Relaxed structures from a DFT study of interstitial O near the interface of amorphous HfO2 on amorphous InGaZn4O7

They can include metastable forms and reference structures, such as a clean host or a free molecule. Learned potentials proposed many of the starting structures, and made any amorphous part.

A periodic cell (Ga11Hf40In11O158Zn44, charge -2), relaxed in r2SCAN:
264
Lattice="11 0 0 0 11 0 0 0 26.5684" pbc="T T T"
O 4.395 8.598 0.17
O 10.949 7.102 0.561
O 2.944 6.476 0.699
In 1.462 2.5 0.838
O 6.787 8.944 0.914
O 9.721 9.483 0.863
Zn 7.352 7.082 1.107
Zn 0.166 10.761 1.05
O 6.182 5.526 1.323
Zn 5.919 1.761 1.416
O 1.285 4.461 1.475
Zn 2.866 8.35 1.489
O 1.862 9.941 1.522
O 5.173 10.952 1.519
In 7.997 10.491 1.587
O 10.864 1.557 2.022
Zn 4.447 6.021 1.985
Zn 3.335 0.045 2.151
Zn 10.161 7.921 2.172
O 7.823 1.427 2.301
O 2.638 1.846 2.459
Zn 5.546 9.123 2.497
O 5.429 3.2 2.584
O 8.906 4.12 2.685
Zn 6.932 4.349 2.703
Ga 9.311 2.355 2.774
O 8.428 7.248 2.776
O 4.256 7.789 2.918
Zn 1.511 5.184 3.2
O 3.49 5.396 3.604
O 0.135 6.503 3.647
O 7.045 9.952 3.578
Zn 1.001 1.827 3.701
In 3.757 3.189 3.73
O 10.262 9.177 3.887
O 3.984 10.603 4.014
In 9.037 5.726 4.122
Zn 5.789 0.196 4.42
O 1.733 3.513 4.404
O 9.969 1.881 4.511
Zn 8.22 8.74 4.506
O 7.087 4.888 4.625
O 2.205 8.376 4.572
Ga 3.614 7.019 4.652
Ga 0.421 7.969 4.74
Zn 10.15 10.944 4.706
O 5.054 2.038 5.03
O 1.249 0.284 5.083
Ga 2.751 10.047 5.185
Zn 6.394 3.345 5.47
O 8.271 7.22 5.671
Zn 1.024 4.71 5.836
O 5.051 7.38 5.777
O 10.025 4.98 5.857
Zn 9.553 3.077 6.103
O 2.382 6.096 6.126
Zn 6.533 6.138 6.117
O 8.874 10.37 6.056
O 6.005 10.8 6.428
O 0.097 7.967 6.546
Ga 1.147 1.373 6.616
O 7.771 2.404 6.694
Zn 4.676 1.306 6.768
O 5.327 4.481 6.838
Ga 7.698 0.494 6.935
O 0.471 3.042 6.862
Zn 5.326 8.944 6.904
O 3.318 9.515 6.895
O 2.827 1.136 7.313
In 9.446 6.617 7.342
Zn 3.699 5.337 7.401
Zn 10.219 9.614 7.36
Zn 1.933 7.705 7.497
O 10.968 0.423 7.678
O 7.569 5.62 7.958
In 6.497 3.717 8.434
O 5.171 2.024 8.502
Ga 2.682 10.549 8.459
Zn 0.703 3.992 8.614
O 3.381 6.918 8.638
O 7.724 0.275 8.743
O 10.764 5.678 8.679
O 6.185 8.357 8.682
O 9.375 8.452 8.701
O 1.401 9.231 8.723
O 2.648 4.198 8.846
Zn 3.297 2.407 9.25
Ga 0.218 1.042 9.416
Zn 5.787 0.547 9.574
Zn 4.38 8.356 9.556
O 4.178 10.309 9.615
O 10.789 2.753 9.745
In 6.814 6.486 9.73
O 2.03 0.86 9.766
In 7.783 9.4 9.895
O 5.319 5.021 10.034
O 7.248 3.156 10.318
In 0.022 9.056 10.278
In 3.265 5.647 10.363
O 10.119 0.04 10.458
Zn 8.235 1.411 10.513
Ga 10.448 5.981 10.461
O 8.593 6 10.837
O 0.754 7.207 10.902
O 6.892 0.014 11.086
O 4.011 2.174 11.09
O 3.85 7.55 11.316
O 6.721 7.879 11.334
Zn 5.578 3.397 11.373
O 9.217 8.861 11.421
In 3.4 0.09 11.585
Zn 10.95 2.763 11.69
Zn 8.606 4.209 11.698
O 10.725 4.705 11.743
O 1.626 9.967 11.925
O 9.087 2.29 12.038
Zn 2.137 8.12 12.096
O 2.608 4.866 12.173
Zn 9.624 10.578 12.31
Zn 8.361 7.451 12.44
Zn 2.791 2.836 12.514
Ga 5.267 8.057 12.511
O 4.805 9.831 12.667
O 1.024 1.945 13.014
Zn 6.523 10.866 13.045
Zn 0.888 5.472 13.096
O 5.113 3.908 13.18
O 3.639 0.967 13.543
O 8.428 0.304 13.579
O 8.23 4.167 13.655
O 5.54 6.665 13.673
O 1.59 7.227 13.691
Ga 8.371 2.2 13.817
Zn 3.75 5.215 13.829
Zn 1.094 10.918 13.771
O 6.486 1.802 13.851
O 9.377 6.739 13.883
O 10.414 9.786 13.927
Zn 6.508 4.969 13.978
O 7.089 9.102 14.134
Zn 10.823 7.962 14.272
O 2.869 3.296 14.465
Hf 4.757 2.288 14.714
O 0.083 4.6 14.672
Zn 4.048 10.346 14.702
Hf 0.955 2.775 15.025
O 2.136 9.785 15.029
O 4.396 8.438 15.069
O 9.689 2.226 15.227
Hf 8.697 10.083 15.226
Hf 9.249 5.242 15.302
Hf 2.524 7.777 15.528
Hf 6.349 7.76 15.528
O 3.079 5.832 15.552
O 7.202 5.901 15.601
O 0.986 0.92 15.654
O 4.827 0.723 16.07
O 5.057 3.829 16.071
O 0.568 7.825 16.143
O 8.392 8.252 16.162
O 7.699 0.47 16.371
O 8.142 3.881 16.373
O 10.189 9.983 16.563
O 1.766 3.36 16.858
Hf 1.228 10.335 16.913
Hf 8.813 2.105 17.134
O 5.316 6.532 17.1
O 5.955 9.08 17.078
Hf 3.352 4.646 17.168
O 9.751 6.004 17.189
Hf 6.562 4.744 17.395
Hf 10.001 8.022 17.412
O 2.753 8.764 17.374
Hf 5.944 0.045 17.63
O 1.955 0.711 18.135
O 10.236 3.504 18.134
Hf 4.44 7.965 18.205
O 10.188 1.01 18.26
O 7.251 2.777 18.305
O 2.965 6.208 18.418
Hf 0.914 2.315 18.537
O 4.868 4.225 18.541
O 0.217 9.403 18.656
O 7.626 5.83 18.835
O 8.722 8.627 18.945
O 4.734 9.919 18.932
O 7.525 0.219 18.952
O 5.122 1.48 19.244
Hf 9.532 5.103 19.197
O 2.313 3.767 19.291
O 0.325 6.847 19.411
Hf 9.389 10.574 19.524
O 5.577 7.431 19.849
Hf 4.194 3.198 20.116
Hf 1.848 5.648 20.136
Hf 7.198 1.954 20.239
Hf 7.63 7.626 20.277
Hf 1.04 8.722 20.345
O 8.602 3.624 20.403
O 0.613 1.97 20.547
O 2.388 10.269 20.551
Hf 4.353 10.944 20.551
O 2.723 7.55 20.723
O 8.974 1.096 20.804
O 10.915 4.646 20.759
O 8.982 6.389 20.966
O 5.914 3.359 21.136
O 10.876 10.307 21.059
O 3.326 1.623 21.204
O 3.609 5 21.234
O 8.344 9.49 21.311
O 6.182 0.47 21.411
Hf 9.976 2.708 21.571
Hf 4.676 7.335 21.688
Hf 1.572 0.668 21.827
O 4.704 9.411 21.897
O 10.958 7.962 22.079
O 6.701 7.942 22.164
O 1.403 5.895 22.357
Hf 10.228 5.859 22.474
O 7.905 2.497 22.721
O 5.763 5.84 22.676
Hf 6.603 10 22.691
Hf 9.866 9.83 22.83
O 10.833 1.115 22.955
O 1.766 3.248 22.979
Hf 6.569 4.019 22.975
O 1.665 9.702 23.016
O 10.317 3.896 23.217
Hf 2.989 4.665 23.176
O 3.577 7.231 23.399
Hf 1.553 7.696 23.447
O 8.291 5.443 23.461
O 4.647 3.446 23.645
O 8.277 10.839 23.587
O 2.346 0.977 23.79
O 8.836 8.217 23.784
Hf 7.104 7.036 24.095
O 5.726 0.573 24.241
Hf 0.552 2.442 24.472
O 10.984 6.696 24.498
O 6.053 8.853 24.514
Hf 7.775 1.476 24.661
O 10.781 9.641 24.729
Hf 4.064 1.849 24.85
Zn 9.147 4.104 24.907
O 2.494 5.626 24.915
O 7.183 3.545 24.997
Hf 1.835 10.404 24.999
O 9.556 2.063 25.137
O 5.595 6.094 25.284
O 2.151 8.384 25.286
Hf 3.908 7.142 25.505
O 2.402 2.874 25.591
Hf 9.854 8.069 25.634
O 10.996 4.079 25.751
O 3.663 10.987 25.761
O 8.193 6.966 25.915
O 0.82 0.849 26.06
Hf 5.564 10.155 26.057
O 7.276 0.369 26.333
Zn 5.899 4.37 26.271
O 5.093 2.577 26.389
Hf 1.088 5.629 26.407

A periodic cell (Ga11Hf40In11O158Zn44, charge -2), relaxed in r2SCAN:
264
Lattice="11 0 0 0 11 0 0 0 26.5684" pbc="T T T"
O 4.399 8.597 0.174
O 10.957 7.103 0.563
O 2.945 6.476 0.704
In 1.464 2.5 0.833
O 6.792 8.941 0.913
O 9.724 9.481 0.867
Zn 0.167 10.761 1.047
Zn 7.359 7.078 1.105
O 6.184 5.525 1.322
Zn 5.925 1.759 1.416
O 1.287 4.458 1.474
Zn 2.868 8.347 1.494
O 1.865 9.939 1.51
O 5.18 10.948 1.526
In 8.001 10.487 1.591
O 10.866 1.554 2.022
Zn 4.45 6.016 1.987
Zn 3.338 0.04 2.145
Zn 10.161 7.919 2.171
O 7.824 1.421 2.308
O 2.64 1.841 2.452
Zn 5.552 9.109 2.493
O 5.434 3.199 2.584
O 8.912 4.114 2.683
Zn 6.939 4.347 2.695
Ga 9.313 2.35 2.774
O 8.43 7.242 2.774
O 4.257 7.783 2.921
Zn 1.509 5.176 3.201
O 3.488 5.388 3.602
O 0.133 6.493 3.648
O 7.048 9.941 3.577
Zn 1.004 1.816 3.696
In 3.756 3.184 3.721
O 10.264 9.168 3.889
O 3.975 10.598 4.014
In 9.038 5.722 4.121
Zn 5.784 0.185 4.404
O 1.733 3.501 4.405
O 9.97 1.872 4.511
Zn 8.224 8.741 4.519
O 7.091 4.884 4.618
O 2.201 8.368 4.561
Ga 3.605 7.01 4.653
Ga 0.42 7.957 4.74
Zn 10.154 10.935 4.709
O 5.053 2.027 5.017
O 1.248 0.279 5.082
Ga 2.744 10.035 5.183
Zn 6.385 3.34 5.448
O 8.267 7.213 5.674
Zn 1.023 4.699 5.836
O 5.041 7.37 5.779
O 10.023 4.974 5.859
Zn 9.553 3.07 6.096
O 2.375 6.087 6.117
Zn 6.531 6.133 6.11
O 8.875 10.353 6.054
O 5.999 10.784 6.416
O 0.092 7.955 6.546
Ga 1.147 1.373 6.612
Zn 4.667 1.286 6.747
O 7.767 2.397 6.683
O 5.333 4.48 6.822
Ga 7.694 0.484 6.916
O 0.466 3.039 6.867
Zn 5.307 8.935 6.899
O 3.298 9.507 6.898
O 2.824 1.131 7.318
In 9.446 6.608 7.343
Zn 3.703 5.332 7.383
Zn 10.233 9.606 7.371
Zn 1.893 7.673 7.528
O 10.955 0.428 7.666
O 7.58 5.603 7.958
In 6.527 3.696 8.401
O 5.184 2.023 8.468
Ga 2.651 10.524 8.461
Zn 0.684 3.993 8.622
O 3.358 6.892 8.633
O 7.713 0.266 8.722
O 10.785 5.699 8.685
O 6.172 8.328 8.673
O 9.365 8.446 8.703
O 1.349 9.223 8.733
O 2.638 4.175 8.823
Zn 3.282 2.379 9.204
Ga 0.203 1.051 9.403
Zn 5.759 0.534 9.534
Zn 4.371 8.321 9.554
O 4.16 10.28 9.602
In 6.831 6.45 9.744
O 2.008 0.843 9.752
O 10.768 2.755 9.756
In 7.748 9.377 9.842
O 5.324 4.983 9.995
O 7.297 3.149 10.304
In 3.267 5.582 10.348
In 10.969 9.097 10.32
O 10.088 0.074 10.454
Zn 8.242 1.404 10.485
Ga 10.434 5.995 10.469
O 8.598 6 10.849
O 0.678 7.255 10.946
O 6.861 0 11.041
O 4.021 2.141 11.026
Zn 5.584 3.379 11.3
O 3.802 7.473 11.284
O 6.661 7.822 11.342
O 9.125 8.936 11.431
In 3.416 0.078 11.575
Zn 10.987 2.746 11.706
Zn 8.655 4.192 11.69
O 10.752 4.688 11.72
O 1.632 9.976 11.919
O 9.118 2.21 12.089
Zn 2.125 8.12 12.066
O 2.617 4.851 12.187
Zn 9.459 10.697 12.31
Zn 2.908 2.832 12.529
Zn 8.3 7.55 12.53
Ga 5.191 7.889 12.512
O 4.757 9.687 12.61
Zn 6.514 10.491 12.898
O 1.106 1.928 13.002
O 5.1 3.801 13.107
Zn 0.891 5.476 13.092
O 3.911 0.961 13.486
O 8.139 0.311 13.604
O 8.366 4.24 13.632
O 5.475 6.509 13.688
O 1.583 7.242 13.675
Zn 1.067 10.942 13.739
Zn 3.795 5.194 13.843
Ga 8.432 2.241 13.882
O 9.447 6.812 13.884
O 10.344 9.903 13.872
Zn 6.533 4.745 14.029
O 7.171 8.896 14.022
Zn 10.856 8.079 14.233
O 6.709 2.295 14.493
O 2.909 3.275 14.481
O 0.101 4.582 14.674
Zn 4.055 10.347 14.69
Hf 4.82 2.302 14.814
Hf 1.014 2.78 15.035
O 4.421 8.419 15.001
O 2.147 9.79 14.964
O 9.744 2.136 15.237
Hf 8.669 10.073 15.23
Hf 9.296 5.312 15.282
Hf 6.331 7.695 15.522
Hf 2.538 7.777 15.491
O 1.06 0.919 15.64
O 3.045 5.832 15.573
O 7.204 5.857 15.573
O 4.808 0.688 16.104
O 5.017 3.903 16.116
O 0.587 7.882 16.12
O 8.373 8.262 16.171
O 7.716 0.403 16.431
O 8.265 3.938 16.428
O 10.206 9.998 16.506
O 1.79 3.362 16.872
Hf 1.252 10.329 16.886
O 5.944 9.064 17.042
Hf 8.829 2.106 17.116
O 5.325 6.526 17.094
Hf 3.356 4.677 17.212
O 9.805 6.044 17.196
O 2.792 8.778 17.327
Hf 6.594 4.722 17.394
Hf 10.012 8.052 17.401
Hf 5.957 0.018 17.638
O 1.947 0.698 18.134
O 10.263 3.5 18.149
Hf 4.45 7.958 18.205
O 10.177 1.013 18.26
O 7.239 2.752 18.271
Hf 0.927 2.313 18.545
O 2.994 6.248 18.468
O 4.892 4.242 18.573
O 0.225 9.412 18.635
O 7.641 5.831 18.816
O 8.736 8.632 18.943
O 4.758 9.898 18.948
O 7.509 0.199 18.995
Hf 9.547 5.107 19.182
O 5.121 1.479 19.252
O 2.324 3.787 19.294
O 0.348 6.861 19.426
Hf 9.387 10.582 19.533
O 5.588 7.422 19.854
Hf 4.204 3.204 20.127
Hf 7.199 1.951 20.229
Hf 1.851 5.656 20.169
Hf 7.64 7.633 20.279
Hf 1.039 8.728 20.341
O 8.604 3.618 20.382
O 0.616 1.975 20.549
O 2.394 10.272 20.55
Hf 4.361 10.944 20.555
O 8.974 1.099 20.812
O 10.915 4.655 20.761
O 2.708 7.56 20.783
O 8.982 6.387 20.962
O 5.925 3.354 21.143
O 10.878 10.309 21.055
O 3.331 1.623 21.209
O 3.62 5.005 21.252
O 8.351 9.489 21.314
O 6.182 0.479 21.425
Hf 9.973 2.716 21.568
Hf 4.688 7.331 21.694
Hf 1.578 0.672 21.829
O 4.711 9.41 21.902
O 10.963 7.96 22.077
O 6.709 7.944 22.168
O 1.406 5.881 22.369
Hf 10.228 5.866 22.48
O 7.925 2.506 22.729
O 5.782 5.84 22.681
Hf 6.61 10.003 22.695
Hf 9.879 9.831 22.835
O 10.837 1.115 22.956
O 1.772 3.238 22.974
Hf 6.578 4.017 22.98
O 1.653 9.708 23.015
O 10.325 3.898 23.217
Hf 2.994 4.655 23.189
O 3.594 7.221 23.408
Hf 1.573 7.697 23.43
O 8.303 5.444 23.467
O 4.656 3.443 23.65
O 8.286 10.839 23.59
O 2.355 0.972 23.793
O 8.85 8.214 23.782
Hf 7.112 7.037 24.098
O 5.735 0.571 24.246
Hf 0.556 2.441 24.469
O 0.001 6.703 24.496
O 6.065 8.855 24.518
Hf 7.784 1.475 24.665
O 10.781 9.652 24.741
Hf 4.071 1.845 24.853
Zn 9.154 4.103 24.907
O 2.507 5.618 24.925
O 7.189 3.543 25.002
Hf 1.838 10.402 25.002
O 9.563 2.062 25.143
O 5.604 6.096 25.287
O 2.162 8.384 25.274
Hf 3.914 7.138 25.511
O 2.408 2.875 25.585
Hf 9.866 8.069 25.633
O 0.003 4.08 25.749
O 3.67 10.985 25.765
O 8.204 6.968 25.916
O 0.827 0.851 26.062
Hf 5.571 10.153 26.06
O 7.281 0.37 26.338
Zn 5.902 4.369 26.272
O 5.096 2.576 26.392
Hf 1.093 5.63 26.407

A periodic cell (Ga11Hf40In11O158Zn44), relaxed in r2SCAN:
264
Lattice="11 0 0 0 11 0 0 0 26.5684" pbc="T T T"
O 4.388 8.619 0.149
O 10.949 7.117 0.561
O 2.955 6.474 0.659
In 1.458 2.516 0.85
O 6.775 8.966 0.911
O 9.71 9.495 0.873
Zn 7.339 7.104 1.116
Zn 0.15 10.783 1.051
O 6.172 5.546 1.319
Zn 5.899 1.792 1.428
O 1.288 4.48 1.478
Zn 2.856 8.363 1.453
O 1.861 9.964 1.468
O 5.168 10.977 1.529
In 7.984 10.509 1.589
O 10.847 1.571 2.025
Zn 4.421 6.008 1.97
Zn 3.321 0.057 2.149
Zn 10.157 7.924 2.182
O 7.79 1.439 2.32
O 2.617 1.855 2.476
Zn 5.538 9.132 2.499
O 5.383 3.243 2.571
O 8.888 4.121 2.684
Zn 6.912 4.36 2.703
Ga 9.29 2.357 2.782
O 8.416 7.256 2.788
O 4.238 7.797 2.875
Zn 1.463 5.172 3.224
O 3.444 5.417 3.614
O 7.04 9.951 3.579
Zn 0.979 1.836 3.714
In 3.727 3.211 3.739
O 0.104 6.498 3.654
O 10.261 9.169 3.901
O 3.979 10.58 4.005
In 9.029 5.711 4.125
Zn 5.778 0.237 4.368
O 1.71 3.52 4.443
O 9.954 1.871 4.519
Zn 8.208 8.703 4.476
O 7.074 4.88 4.628
Ga 3.621 7.046 4.597
O 2.187 8.346 4.565
Zn 10.145 10.933 4.715
Ga 0.401 7.948 4.762
O 5.023 2.061 5.028
O 1.261 0.29 5.086
Ga 2.732 10.025 5.165
Zn 6.365 3.358 5.488
O 8.261 7.196 5.678
O 5.043 7.371 5.717
Zn 1.033 4.69 5.914
O 10.034 4.957 5.862
Zn 9.552 3.064 6.108
Zn 6.518 6.134 6.109
O 8.887 10.364 6.083
O 2.364 6.086 6.274
O 5.998 10.842 6.372
Ga 1.172 1.355 6.63
O 0.081 7.929 6.565
O 7.761 2.411 6.72
Zn 5.357 8.981 6.739
Zn 4.662 1.303 6.759
Ga 7.691 0.493 6.907
O 0.454 3 6.922
O 5.341 4.49 6.892
O 3.292 9.485 6.877
In 9.455 6.571 7.324
O 2.839 1.122 7.385
Zn 10.21 9.56 7.365
Zn 3.697 5.291 7.476
Zn 1.969 7.642 7.563
O 0.064 0.318 7.688
O 7.618 5.514 7.976
O 6.341 8.334 8.341
In 6.559 3.639 8.444
Ga 2.649 10.456 8.448
O 5.21 2 8.51
O 7.708 0.258 8.714
Zn 0.65 3.905 8.708
O 10.702 5.592 8.717
O 9.422 8.393 8.756
O 1.427 9.1 8.812
O 2.611 4.133 8.878
O 3.487 6.882 8.851
Zn 3.309 2.345 9.227
Ga 0.213 0.947 9.42
Zn 4.624 8.347 9.448
Zn 5.763 0.479 9.539
In 6.71 6.447 9.605
O 4.178 10.242 9.577
O 2.015 0.771 9.811
O 10.657 2.623 9.783
In 7.737 9.319 9.77
O 5.36 4.851 10.061
In 10.96 8.985 10.346
O 7.367 3.087 10.414
Ga 10.282 5.948 10.448
O 10.074 10.938 10.406
Zn 8.251 1.322 10.452
In 3.307 5.473 10.454
O 8.428 6.159 10.854
O 6.034 7.984 10.852
O 6.904 10.914 11.02
O 4.008 2.094 11.08
O 0.529 7.13 11.079
Zn 5.573 3.258 11.443
O 8.954 8.902 11.512
In 3.311 10.976 11.508
Zn 8.391 4.298 11.586
Zn 10.709 2.651 11.725
O 10.397 4.575 11.694
O 1.557 9.776 11.894
O 2.247 4.585 12.059
O 3.695 6.863 12.077
Zn 2.066 7.943 12.173
Zn 9.45 10.659 12.29
O 9.02 1.62 12.377
Zn 2.623 2.649 12.404
Zn 8.317 7.404 12.544
Ga 5.147 7.898 12.565
O 4.667 9.693 12.574
Zn 6.417 10.574 12.833
O 0.881 1.861 12.985
Zn 0.542 5.453 13.061
O 6.055 1.534 13.166
O 5.083 4.037 13.204
O 6.559 7.03 13.406
O 3.415 0.844 13.482
O 8.225 4.241 13.52
Zn 3.409 5.088 13.624
Zn 1.165 10.897 13.702
O 1.421 7.095 13.781
O 9.566 6.753 13.894
O 10.245 10.01 13.909
Ga 8.553 2.482 13.984
Zn 6.466 5.076 13.962
Zn 10.828 8.161 14.336
O 7.187 9.595 14.276
O 6.782 1.966 14.382
O 2.823 3.183 14.396
Hf 4.653 2.233 14.649
O 10.886 4.346 14.637
Zn 4.049 10.221 14.572
O 4.528 8.174 14.724
O 2.164 9.627 14.885
Hf 0.959 2.649 15.01
O 9.663 1.78 15.269
Hf 9.271 5.361 15.356
Hf 8.789 10.234 15.404
O 3.093 5.711 15.451
Hf 2.585 7.663 15.46
Hf 6.487 7.835 15.524
O 1.12 0.802 15.609
O 7.23 5.894 15.602
O 4.775 0.644 15.95
O 4.998 3.721 16.07
O 8.491 8.33 16.121
O 8.207 3.788 16.203
O 0.666 7.834 16.192
O 7.663 0.497 16.5
O 10.328 9.953 16.622
O 1.743 3.299 16.807
Hf 1.376 10.269 16.901
O 5.385 6.608 17.007
O 5.921 9.132 16.999
Hf 3.331 4.583 17.127
Hf 8.793 2.119 17.24
O 9.793 6.026 17.182
O 2.929 8.784 17.203
Hf 6.574 4.704 17.36
Hf 10.164 8.014 17.524
Hf 5.893 0.091 17.617
O 1.985 0.706 18.121
O 10.236 3.51 18.115
Hf 4.49 7.938 18.199
O 10.193 1.013 18.29
O 7.251 2.873 18.312
O 2.968 6.233 18.303
Hf 0.916 2.295 18.536
O 4.872 4.292 18.506
O 7.639 5.778 18.735
O 0.367 9.401 18.677
O 8.761 8.674 18.921
O 4.756 9.92 18.928
O 7.509 0.293 18.979
O 5.11 1.513 19.193
O 2.315 3.808 19.202
Hf 9.519 5.108 19.203
O 0.286 6.872 19.321
Hf 9.37 10.61 19.571
O 5.641 7.449 19.842
Hf 4.193 3.244 20.088
Hf 1.845 5.688 20.068
Hf 7.196 1.99 20.298
Hf 7.659 7.726 20.316
O 8.621 3.641 20.401
Hf 1.08 8.782 20.412
O 0.625 2.009 20.541
Hf 4.359 10.986 20.53
O 2.766 7.573 20.608
O 2.402 10.318 20.578
O 10.927 4.686 20.744
O 8.975 1.13 20.835
O 8.966 6.415 20.93
O 5.897 3.417 21.112
O 10.877 10.354 21.07
O 3.332 1.677 21.174
O 3.564 5.002 21.188
O 8.349 9.527 21.289
O 6.161 0.525 21.419
Hf 9.997 2.743 21.582
Hf 4.685 7.389 21.678
Hf 1.586 0.725 21.851
O 4.705 9.457 21.877
O 10.941 7.986 22.08
O 6.703 8.001 22.178
O 1.403 5.95 22.312
Hf 10.216 5.897 22.462
O 5.739 5.888 22.642
O 7.858 2.535 22.686
Hf 6.57 10.06 22.732
Hf 9.879 9.876 22.864
O 10.834 1.154 22.958
O 1.736 3.256 22.965
Hf 6.545 4.072 22.973
O 1.635 9.716 23.014
Hf 2.953 4.686 23.14
O 10.3 3.945 23.213
O 8.273 5.495 23.432
O 3.563 7.298 23.368
Hf 1.527 7.706 23.482
O 4.624 3.486 23.632
O 8.274 10.895 23.565
O 2.361 0.993 23.791
O 8.824 8.279 23.8
Hf 7.103 7.08 24.102
O 5.721 0.588 24.226
Hf 0.537 2.472 24.494
O 10.95 6.716 24.49
O 6.031 8.886 24.514
Hf 7.755 1.517 24.665
O 10.778 9.674 24.748
Hf 4.058 1.891 24.855
Zn 9.139 4.152 24.905
O 2.453 5.687 24.857
O 7.185 3.59 24.977
Hf 1.839 10.431 25.016
O 9.542 2.098 25.118
O 5.593 6.114 25.258
O 2.141 8.412 25.3
Hf 3.911 7.169 25.478
O 2.398 2.913 25.594
O 10.985 4.107 25.748
Hf 9.841 8.098 25.653
O 3.663 0.031 25.772
O 8.184 6.991 25.917
O 0.812 0.884 26.055
Hf 5.555 10.184 26.071
O 7.279 0.39 26.323
Zn 5.909 4.402 26.272
O 5.12 2.598 26.373
Hf 1.091 5.648 26.409
